Relaxed surfaces of CdBe4Te5 (Imm2)

Miller indices refer to the conventional cell with roughly a = 4.1 Å, b = 20.8 Å, c = 5.8 Å. A slab's termination, or an adsorbate's site, needn't be the most stable one. Unless it was free, the lattice is the bulk crystal's, which may come from another functional.

A (100) slab (24 Be, 6 Cd and 30 Te atoms), relaxed in r2SCAN+rVV10:
60
Lattice="5.8268 0 0 0 20.6173 0 0 0 24.5655" pbc="T T F"
Te 4.812 10.309 6.773
Te 4.256 2.438 6.965
Te 4.256 18.179 6.965
Te 4.315 6.311 7.19
Te 4.315 14.306 7.19
Cd 5.461 0 7.426
Be 5.488 4.314 7.724
Be 5.574 8.26 7.736
Be 5.574 12.358 7.736
Be 5.488 16.303 7.724
Te 1.914 0 8.985
Cd 3.13 10.309 9.014
Be 3.026 2.208 9.066
Be 3.026 18.409 9.066
Te 1.495 4.158 9.248
Be 2.976 6.145 9.245
Be 2.976 14.473 9.245
Te 1.495 16.459 9.248
Te 1.485 8.074 9.353
Te 1.485 12.543 9.353
Cd 0.107 0 11.135
Te 4.36 2.305 11.15
Te 4.36 18.313 11.15
Be 0.052 4.225 11.269
Te 4.395 6.213 11.295
Te 4.776 10.309 11.297
Te 4.395 14.405 11.295
Be 0.052 16.393 11.269
Be 0.102 8.165 11.386
Be 0.102 12.452 11.386
Be 3.015 2.144 13.18
Be 3.015 18.474 13.18
Te 1.862 0 13.269
Te 1.482 4.096 13.271
Be 2.965 6.084 13.296
Be 2.965 14.533 13.296
Te 1.482 16.521 13.271
Te 1.446 8.004 13.416
Cd 3.021 10.309 13.431
Te 1.446 12.613 13.416
Te 4.398 2.234 15.213
Te 4.398 18.383 15.213
Be 0.063 4.164 15.321
Te 4.409 6.151 15.318
Te 4.409 14.466 15.318
Be 0.063 16.453 15.321
Be 0.113 8.1 15.5
Be 0.113 12.517 15.5
Cd 0.216 0 15.552
Te 4.827 10.309 15.581
Be 2.661 2.049 16.83
Be 2.574 5.995 16.841
Be 2.574 14.623 16.841
Be 2.661 18.568 16.83
Cd 2.547 10.309 17.139
Te 1.402 3.998 17.375
Te 1.402 16.62 17.375
Te 1.343 7.871 17.6
Te 1.343 12.746 17.6
Te 1.899 0 17.792

A (010) slab (8 Be, 2 Cd and 10 Te atoms), relaxed in r2SCAN+rVV10 with the first 9 atoms held:
20
Lattice="4.0742 0 0 0 5.8268 0 0 0 32.8096" pbc="T T F"
Be 0 5.822 11.419
Be 2.037 2.909 13.27
Te 0 4.321 13.379
Te 2.037 1.386 15.169
Be 0 0.023 15.311
Cd 2.037 2.891 17.499
Te 0 4.763 17.499
Be 0 0.023 19.686
Te 2.037 1.386 19.828
Te 2.037 2.101 6.971
Cd 0 0.442 7.661
Be 2.037 2.91 9.268
Te 0 4.285 9.528
Te 2.037 1.42 11.288
Te 0 4.334 21.643
Be 2.037 2.917 21.707
Te 2.037 1.397 23.67
Be 0 5.799 23.667
Be 2.037 3.281 25.121
Te 0 4.404 25.691

A (152) slab (20 Be, 5 Cd and 25 Te atoms), relaxed in r2SCAN+rVV10 with the first 10 atoms held:
50
Lattice="10.0174 0 0 3.2764 11.8899 0 0 0 23.0588" pbc="T T F"
Te 9.167 5.766 11.299
Te 5.865 1.23 11.446
Be 10.052 3.502 11.426
Te 2.514 3.614 11.45
Be 6.717 5.851 11.436
Be 3.387 1.307 11.532
Cd 3.339 8.356 11.466
Be 10.031 10.825 11.561
Te 12.481 10.986 11.566
Te 6.085 8.188 11.759
Te 5.811 8.093 6.994
Te 5.769 1.601 7.249
Te 2.449 3.673 7.289
Te 9.164 5.978 7.305
Te 3.009 10.773 7.298
Cd 10.354 11.14 7.735
Be 3.638 8.537 7.826
Be 3.492 1.655 7.934
Be 10.183 3.911 7.938
Be 6.854 6.153 7.858
Te 2.461 6.993 9.221
Cd 6.656 9.439 9.301
Be 0.057 0.072 9.432
Be 6.635 2.431 9.395
Te 9.132 2.359 9.413
Be 3.315 4.705 9.352
Be 10.025 7.037 9.353
Te 2.507 0.211 9.533
Te 5.786 4.756 9.455
Te 9.415 9.393 9.632
Te 5.851 4.606 13.365
Te 2.551 0.037 13.465
Be 6.743 2.346 13.497
Te 9.238 2.434 13.485
Be 0.082 0.135 13.595
Be 3.407 4.666 13.554
Te 9.156 9.687 13.592
Be 6.707 9.621 13.679
Te 2.689 7.008 13.84
Cd 9.921 6.959 13.772
Be 3.678 1.485 14.975
Be 10.284 11.155 15.05
Be 10.333 3.777 15.14
Be 3.626 8.78 15.118
Cd 6.87 6.245 15.348
Te 5.98 1.332 15.596
Te 2.655 3.527 15.597
Te 12.58 10.873 15.604
Te 5.889 8.775 15.83
Te 9.403 5.651 16.232
